Relaxed structures from a DFT study of atomic H adsorbed on dried amorphous SiO2, with strained, exposed Si and 1.4 free OH per nm²

They can include metastable forms and reference structures, such as a clean host or a free molecule. Learned potentials proposed many of the starting structures, and made any amorphous part.

A slab (H9O58Si29, net moment 1 μB), relaxed in r2SCAN+rVV10 with the first 34 atoms held:
96
Lattice="12.0481 0 0 -0.1842 12.0409 0 0 0 27" pbc="T T F"
H 6.495 8.504 5
H 1.397 2.37 5.221
H 5.891 4.253 5.189
H 11.44 11.547 5.236
O 0.269 11.591 5.618
O 0.771 2.226 5.933
O 8.161 3.645 6.092
H 10.633 4.226 6.212
Si 6.606 3.958 6.436
Si 6.571 8.685 6.449
Si 0.771 0.764 6.654
O 7.192 10.182 6.744
H 2.94 4.14 6.884
Si 9.444 3.98 7.027
O 5.941 2.668 7.147
O 7.549 7.546 7.092
O 5.076 8.57 7.086
O 2.237 0.405 7.21
O 6.488 5.182 7.481
O 9.145 0.083 7.704
O 11.695 0.874 7.784
O 9.067 5.368 7.81
O 3.884 10.753 7.875
O 9.703 2.679 7.951
Si 7.654 6.183 7.968
Si 7.948 10.878 8
Si 3.326 0.06 8.346
Si 10.2 1.178 8.301
Si 4.285 9.267 8.312
O 8.806 9.659 8.647
O 2.967 8.441 8.835
O 6.863 11.426 9.101
O 5.329 9.28 9.562
O 2.308 11.819 9.685
Si 2.934 4.267 8.377
Si 5.34 2.514 8.626
O 3.023 5.861 8.568
O 4.498 1.135 8.661
O 4.299 3.672 9.016
O 1.696 3.591 9.23
O 6.666 2.726 9.529
O 7.395 6.454 9.538
Si 2.877 7.043 9.634
O 10.362 0.994 9.881
Si 9.223 9.564 10.233
O 1.468 6.779 10.388
O 10.754 10.013 10.463
O 4.137 7.134 10.668
Si 7.131 11.655 10.687
Si 7.683 2.632 10.76
Si 1.332 3.216 10.79
O 9.218 3.18 10.771
O 9.045 8.056 10.784
O 7.966 1.058 10.95
O 11.803 2.911 11.008
Si 7.752 7.096 10.972
Si 5.063 8.448 10.96
Si 10.412 2.08 11.075
O 8.209 10.517 11.086
Si 2.078 0.26 11.17
O 2.145 1.885 11.252
O 0.382 11.799 11.448
O 6.5 7.979 11.505
O 1.739 4.512 11.707
Si 11.687 10.39 11.732
O 5.847 11.779 11.684
Si 1.246 6.059 11.828
O 6.95 3.295 12.015
O 0.773 9.241 11.958
O 4.329 9.382 12.041
O 8.057 5.983 12.092
O 2.871 11.633 12.27
O 10.204 1.212 12.44
O 11.752 6.076 12.354
O 2.054 7.045 12.868
Si 3.642 10.44 13.048
O 10.771 10.507 13.079
Si 6.207 0.159 13.288
Si 1.37 8.477 13.269
Si 7.207 2.98 13.58
O 7.628 11.884 13.568
Si 9.191 0.798 13.677
Si 8.135 5.907 13.716
H 10.86 9.777 13.703
O 6.073 1.744 13.783
Si 11.334 6.487 13.889
O 2.51 9.518 13.867
O 4.834 11.226 13.91
O 8.591 2.282 14.038
O 9.723 6.259 14.058
O -0.007 8 14.109
O 7.438 4.489 14.2
H 7.483 7.931 14.418
O 7.229 7.008 14.476
O 0.032 5.567 14.995
H 11.652 4.75 15.258

A slab (H9O58Si29, net moment 1 μB), relaxed in r2SCAN+rVV10 with the first 34 atoms held:
96
Lattice="12.0481 0 0 -0.1842 12.0409 0 0 0 27" pbc="T T F"
H 6.495 8.504 5
H 1.397 2.37 5.221
H 5.891 4.253 5.189
H 11.44 11.547 5.236
O 0.269 11.591 5.618
O 0.771 2.226 5.933
O 8.161 3.645 6.092
H 10.633 4.226 6.212
Si 6.606 3.958 6.436
Si 6.571 8.685 6.449
Si 0.771 0.764 6.654
O 7.192 10.182 6.744
H 2.94 4.14 6.884
Si 9.444 3.98 7.027
O 5.941 2.668 7.147
O 7.549 7.546 7.092
O 5.076 8.57 7.086
O 2.237 0.405 7.21
O 6.488 5.182 7.481
O 9.145 0.083 7.704
O 11.695 0.874 7.784
O 9.067 5.368 7.81
O 3.884 10.753 7.875
O 9.703 2.679 7.951
Si 7.654 6.183 7.968
Si 7.948 10.878 8
Si 3.326 0.06 8.346
Si 10.2 1.178 8.301
Si 4.285 9.267 8.312
O 8.806 9.659 8.647
O 2.967 8.441 8.835
O 6.863 11.426 9.101
O 5.329 9.28 9.562
O 2.308 11.819 9.685
Si 3.023 4.312 8.33
O 3.075 5.902 8.505
Si 5.346 2.518 8.631
O 4.476 1.158 8.665
O 4.373 3.736 8.996
O 1.812 3.602 9.137
O 7.359 6.401 9.549
O 6.608 2.704 9.614
Si 2.855 7.041 9.6
O 10.456 1.143 9.881
O 1.399 6.785 10.267
Si 9.085 9.487 10.275
O 9.143 3.275 10.639
O 11.804 3.349 10.61
O 8.094 0.95 10.749
Si 7.71 2.514 10.749
Si 1.371 3.333 10.675
O 4.079 7.122 10.671
O 10.511 10.092 10.691
Si 7.085 11.61 10.705
O 8.965 7.963 10.802
Si 10.526 2.423 10.868
Si 7.681 6.983 11.024
Si 5.013 8.432 10.964
Si 1.967 0.282 11.121
O 7.972 10.33 11.12
O 1.978 1.917 11.208
O 0.276 11.821 11.315
O 6.417 7.878 11.538
O 1.821 4.59 11.626
Si 1.199 6.102 11.73
O 5.903 11.806 11.809
Si 11.405 10.652 11.922
O 4.235 9.391 12.01
O 7.983 5.833 12.131
O 7.091 2.842 12.179
O 2.677 11.59 12.246
O 11.721 6.02 12.281
O 10.657 1.813 12.351
O 0.257 9.403 12.401
O 1.925 7.187 12.714
Si 9.7 0.597 12.933
Si 3.425 10.379 13.021
O 10.532 11.338 13.146
Si 1.134 8.457 13.383
Si 5.909 11.892 13.477
Si 7.538 2.439 13.688
Si 8.229 5.516 13.721
H 7.237 10.12 13.795
Si 11.367 6.232 13.878
O 2.346 9.466 13.876
O 4.519 11.17 13.94
O 8.859 1.524 14.028
O 9.771 5.966 14.039
O 6.305 1.382 14.055
O 7.172 11.045 14.053
O 7.888 3.965 14.229
O -0.02 7.697 14.297
O 7.237 6.502 14.539
O 0.116 5.168 14.808
H 11.816 4.276 14.86
H 6.844 6.181 15.351
